Relaxed structures: C2/m Ga2O3(100) on F-43m CuI(110)

4 cells of Ga2O3(100) on 3 of CuI(110), with [001] along [001]; the film is strained by +4.4% and +3.1% in the plane and −4.0% along its normal. The learned potential PET-MAD placed the film on the substrate, for up to three pairs of terminations. DFT then relaxed up to 6 Å on each side of the interface, with the rest of the substrate held and the rest of the film rigid, and the same atoms of each slab alone.

The interface (27 Cu, 64 Ga, 27 I and 96 O atoms), relaxed in r2SCAN+rVV10:
214
Lattice="0 5.9851 0 -12.6964 0 0 0 0 53.76" pbc="T T F"
I -10.597 1.431 6.634
I -6.365 1.431 6.634
I -2.132 1.431 6.634
Cu -8.482 0.667 7.826
Cu -4.25 0.667 7.826
Cu -0.018 0.667 7.826
Cu -10.559 2.717 8.817
Cu -6.327 2.717 8.817
Cu -2.095 2.717 8.817
I -12.683 4.346 8.949
I -8.451 4.346 8.949
I -4.219 4.346 8.949
Cu -12.69 5.941 10.95
Cu -8.458 5.941 10.95
Cu -4.226 5.941 10.95
I -10.576 1.448 11.072
I -6.344 1.448 11.072
I -2.112 1.448 11.072
Cu -10.58 2.993 13.146
Cu -6.348 2.993 13.146
Cu -2.116 2.993 13.146
I -8.464 4.489 13.146
I -4.232 4.489 13.146
I 0 4.489 13.146
Cu -8.464 0 15.262
Cu -4.232 0 15.262
Cu 0 0 15.262
I -10.58 1.496 15.262
I -6.348 1.496 15.262
I -2.116 1.496 15.262
Cu -10.58 2.993 17.378
Cu -6.348 2.993 17.378
Cu -2.116 2.993 17.378
I -8.464 4.489 17.378
I -4.232 4.489 17.378
I 0 4.489 17.378
I -10.575 1.469 19.465
I -6.357 1.457 19.453
I -2.096 1.457 19.453
Cu -4.226 5.96 19.539
Cu -12.682 5.932 19.554
Cu -8.467 5.934 19.552
Cu -10.569 3.008 21.504
Cu -6.436 2.96 21.551
Cu -2.006 2.96 21.551
I -4.221 4.34 21.563
I -12.656 4.51 21.728
I -8.482 4.51 21.725
Cu -4.219 0.386 23.063
I -6.444 1.401 23.584
I -1.991 1.397 23.581
I -10.561 1.578 23.642
Cu -12.535 5.907 23.949
Cu -8.589 5.902 23.944
O -12.175 5.637 26.02
O -8.919 5.636 26.019
O -12.163 3.124 26.213
O -8.925 3.122 26.209
O -5.759 5.585 26.228
O -2.634 5.586 26.232
O -5.752 3.092 26.289
O -2.638 3.094 26.292
Ga -10.543 4.29 26.352
Ga -7.308 4.319 26.413
Ga -1.083 4.322 26.415
Ga -4.195 4.341 26.475
Ga -12.136 1.365 26.896
Ga -8.953 1.363 26.896
Ga -5.779 1.336 26.956
Ga -2.613 1.337 26.958
O -10.544 1.321 27.881
O -7.391 1.324 27.919
O -1.001 1.325 27.92
O -4.196 1.324 27.957
O -10.544 4.419 28.218
O -7.382 4.396 28.281
O -4.196 4.378 28.342
O -1.009 4.397 28.283
Ga -12.115 4.344 29.203
Ga -8.972 4.343 29.202
Ga -5.799 4.347 29.237
Ga -2.593 4.348 29.237
Ga -10.544 1.459 29.837
Ga -7.376 1.473 29.846
Ga -1.015 1.474 29.847
Ga -4.196 1.491 29.859
O -12.113 2.657 29.93
O -8.974 2.656 29.93
O -12.113 0.042 30.023
O -8.973 0.041 30.023
O -5.8 0.052 30.035
O -2.591 0.052 30.035
O -5.8 2.659 29.962
O -2.591 2.659 29.962
O -10.544 1.27 31.803
O -7.37 1.27 31.803
O -4.196 1.27 31.803
O -1.022 1.27 31.803
O -10.544 4.595 31.892
O -7.37 4.595 31.892
O -4.195 4.595 31.892
O -1.021 4.595 31.892
Ga -12.131 5.801 31.953
Ga -8.957 5.801 31.953
Ga -5.782 5.801 31.953
Ga -2.608 5.801 31.953
Ga -10.543 2.926 32.7
Ga -7.369 2.926 32.7
Ga -4.195 2.926 32.7
Ga -1.021 2.926 32.7
O -12.13 2.87 33.674
O -8.956 2.87 33.674
O -5.782 2.87 33.674
O -2.607 2.87 33.674
O -12.129 5.947 33.851
O -8.955 5.947 33.851
O -5.781 5.947 33.851
O -2.607 5.947 33.851
Ga -10.542 5.89 34.824
Ga -7.368 5.89 34.824
Ga -4.194 5.89 34.824
Ga -1.02 5.89 34.824
Ga -12.129 3.014 35.573
Ga -8.955 3.014 35.573
Ga -5.781 3.014 35.573
Ga -2.607 3.014 35.573
O -10.542 4.22 35.631
O -7.368 4.22 35.631
O -4.194 4.22 35.631
O -1.02 4.22 35.631
O -10.542 1.562 35.723
O -7.367 1.562 35.723
O -4.193 1.562 35.723
O -1.019 1.562 35.723
O -12.131 2.772 37.508
O -8.957 2.772 37.508
O -5.783 2.772 37.508
O -2.609 2.772 37.508
O -12.131 0.112 37.597
O -8.957 0.112 37.597
O -5.782 0.112 37.597
O -2.608 0.112 37.597
Ga -10.544 1.318 37.657
Ga -7.37 1.318 37.657
Ga -4.195 1.318 37.657
Ga -1.021 1.318 37.657
Ga -12.13 4.428 38.405
Ga -8.956 4.428 38.405
Ga -5.782 4.428 38.405
Ga -2.608 4.428 38.405
O -10.543 4.372 39.379
O -7.369 4.372 39.379
O -4.195 4.372 39.379
O -1.02 4.372 39.379
O -10.542 1.464 39.556
O -7.368 1.464 39.556
O -4.194 1.464 39.556
O -1.02 1.464 39.556
Ga -12.129 1.407 40.529
Ga -8.955 1.407 40.529
Ga -5.781 1.407 40.529
Ga -2.607 1.407 40.529
Ga -10.542 4.516 41.278
Ga -7.368 4.516 41.278
Ga -4.194 4.516 41.278
Ga -1.02 4.516 41.278
O -12.129 5.722 41.336
O -8.955 5.722 41.336
O -5.781 5.722 41.336
O -2.607 5.722 41.336
O -12.129 3.064 41.428
O -8.954 3.064 41.428
O -5.78 3.064 41.428
O -2.606 3.064 41.428
O -10.543 4.292 43.203
O -7.369 4.292 43.203
O -4.194 4.292 43.203
O -1.02 4.292 43.203
O -10.543 1.67 43.273
O -7.369 1.67 43.273
O -4.195 1.67 43.273
O -1.021 1.67 43.273
Ga -12.131 2.852 43.39
Ga -8.957 2.852 43.39
Ga -5.783 2.852 43.39
Ga -2.609 2.852 43.39
Ga -10.542 5.974 44.019
Ga -7.368 5.974 44.019
Ga -4.194 5.974 44.019
Ga -1.02 5.974 44.019
O -12.129 5.943 44.959
O -8.955 5.943 44.959
O -5.781 5.943 44.959
O -2.607 5.943 44.959
O -12.129 2.989 45.314
O -8.955 2.989 45.314
O -5.781 2.989 45.314
O -2.607 2.989 45.314
Ga -10.542 2.974 46.308
Ga -7.368 2.974 46.308
Ga -4.194 2.974 46.308
Ga -1.02 2.974 46.308
Ga -12.131 5.96 46.833
Ga -8.957 5.96 46.833
Ga -5.782 5.96 46.833
Ga -2.608 5.96 46.833
O -10.541 1.241 47.071
O -7.367 1.241 47.071
O -4.193 1.241 47.071
O -1.019 1.241 47.071
O -10.543 4.702 47.086
O -7.369 4.702 47.086
O -4.195 4.702 47.086
O -1.021 4.702 47.086

The strained slab of C2/m Ga2O3(100) alone (64 Ga and 96 O atoms), relaxed in r2SCAN+rVV10:
160
Lattice="0 5.9851 0 -12.6964 0 0 0 0 34.56" pbc="T T F"
O -12.128 3.096 6.841
O -8.954 3.096 6.842
O -5.779 3.096 6.841
O -2.605 3.096 6.841
O -12.128 5.624 6.825
O -8.954 5.624 6.825
O -5.78 5.624 6.824
O -2.606 5.624 6.825
Ga -10.541 4.364 7.07
Ga -7.367 4.364 7.07
Ga -4.193 4.364 7.069
Ga -1.019 4.364 7.069
Ga -12.128 1.364 7.599
Ga -8.954 1.364 7.599
Ga -5.78 1.364 7.599
Ga -2.606 1.364 7.599
O -10.541 1.351 8.593
O -7.367 1.351 8.593
O -4.193 1.351 8.593
O -1.019 1.351 8.593
O -10.541 4.381 8.94
O -7.367 4.381 8.94
O -4.192 4.381 8.939
O -1.018 4.381 8.939
Ga -12.128 4.351 9.882
Ga -8.954 4.351 9.882
Ga -5.78 4.351 9.882
Ga -2.605 4.351 9.882
Ga -10.541 1.486 10.516
Ga -7.367 1.486 10.516
Ga -4.193 1.486 10.516
Ga -1.019 1.486 10.516
O -12.128 2.668 10.624
O -8.954 2.668 10.624
O -5.78 2.668 10.624
O -2.606 2.668 10.624
O -12.128 0.051 10.692
O -8.954 0.051 10.692
O -5.78 0.051 10.692
O -2.605 0.051 10.692
O -10.541 1.275 12.468
O -7.366 1.275 12.468
O -4.192 1.275 12.468
O -1.018 1.275 12.468
O -10.54 4.6 12.558
O -7.366 4.6 12.558
O -4.192 4.6 12.558
O -1.018 4.6 12.558
Ga -12.127 5.806 12.618
Ga -8.953 5.806 12.618
Ga -5.779 5.806 12.618
Ga -2.605 5.806 12.618
Ga -10.54 2.931 13.366
Ga -7.366 2.931 13.366
Ga -4.191 2.931 13.366
Ga -1.017 2.931 13.366
O -12.126 2.874 14.34
O -8.952 2.874 14.34
O -5.778 2.874 14.34
O -2.604 2.874 14.34
O -12.126 5.952 14.517
O -8.951 5.952 14.517
O -5.777 5.952 14.517
O -2.603 5.952 14.517
Ga -10.539 5.895 15.49
Ga -7.365 5.895 15.49
Ga -4.191 5.895 15.49
Ga -1.016 5.895 15.49
Ga -12.126 3.019 16.239
Ga -8.952 3.019 16.239
Ga -5.778 3.019 16.239
Ga -2.604 3.019 16.239
O -10.539 4.224 16.297
O -7.365 4.224 16.297
O -4.191 4.224 16.297
O -1.016 4.224 16.297
O -10.538 1.566 16.388
O -7.364 1.566 16.388
O -4.19 1.566 16.388
O -1.016 1.566 16.388
O -12.128 2.777 18.173
O -8.954 2.777 18.173
O -5.779 2.777 18.173
O -2.605 2.777 18.173
O -12.127 0.117 18.263
O -8.953 0.117 18.263
O -5.779 0.117 18.263
O -2.605 0.117 18.263
Ga -10.54 1.323 18.323
Ga -7.366 1.323 18.323
Ga -4.192 1.323 18.323
Ga -1.018 1.323 18.323
Ga -12.127 4.433 19.07
Ga -8.953 4.433 19.07
Ga -5.778 4.433 19.07
Ga -2.604 4.433 19.07
O -10.539 4.377 20.044
O -7.365 4.377 20.044
O -4.191 4.377 20.044
O -1.017 4.377 20.044
O -10.539 1.469 20.222
O -7.364 1.469 20.222
O -4.19 1.469 20.222
O -1.016 1.469 20.222
Ga -12.126 1.412 21.195
Ga -8.952 1.412 21.195
Ga -5.778 1.412 21.195
Ga -2.603 1.412 21.195
Ga -10.539 4.521 21.943
Ga -7.365 4.521 21.943
Ga -4.191 4.521 21.943
Ga -1.017 4.521 21.943
O -12.126 5.727 22.001
O -8.952 5.727 22.001
O -5.778 5.727 22.001
O -2.604 5.727 22.001
O -12.125 3.069 22.093
O -8.951 3.069 22.093
O -5.777 3.069 22.093
O -2.603 3.069 22.093
O -10.54 1.675 23.938
O -7.366 1.675 23.938
O -4.192 1.675 23.938
O -1.018 1.675 23.938
O -10.539 4.297 23.869
O -7.365 4.297 23.869
O -4.191 4.297 23.869
O -1.017 4.297 23.869
Ga -12.128 2.857 24.055
Ga -8.954 2.857 24.055
Ga -5.78 2.857 24.055
Ga -2.606 2.857 24.055
Ga -10.539 5.979 24.684
Ga -7.365 5.979 24.684
Ga -4.191 5.979 24.684
Ga -1.016 5.979 24.684
O -12.126 5.947 25.625
O -8.952 5.947 25.625
O -5.778 5.947 25.625
O -2.603 5.947 25.625
O -12.126 2.994 25.979
O -8.952 2.994 25.979
O -5.778 2.994 25.979
O -2.604 2.994 25.979
Ga -10.539 2.979 26.974
Ga -7.365 2.979 26.974
Ga -4.191 2.979 26.974
Ga -1.016 2.979 26.974
Ga -12.127 5.965 27.499
Ga -8.953 5.965 27.499
Ga -5.779 5.965 27.499
Ga -2.605 5.965 27.499
O -10.538 1.246 27.736
O -7.363 1.246 27.736
O -4.189 1.246 27.736
O -1.015 1.246 27.736
O -10.54 4.706 27.752
O -7.366 4.706 27.752
O -4.192 4.706 27.752
O -1.018 4.706 27.752
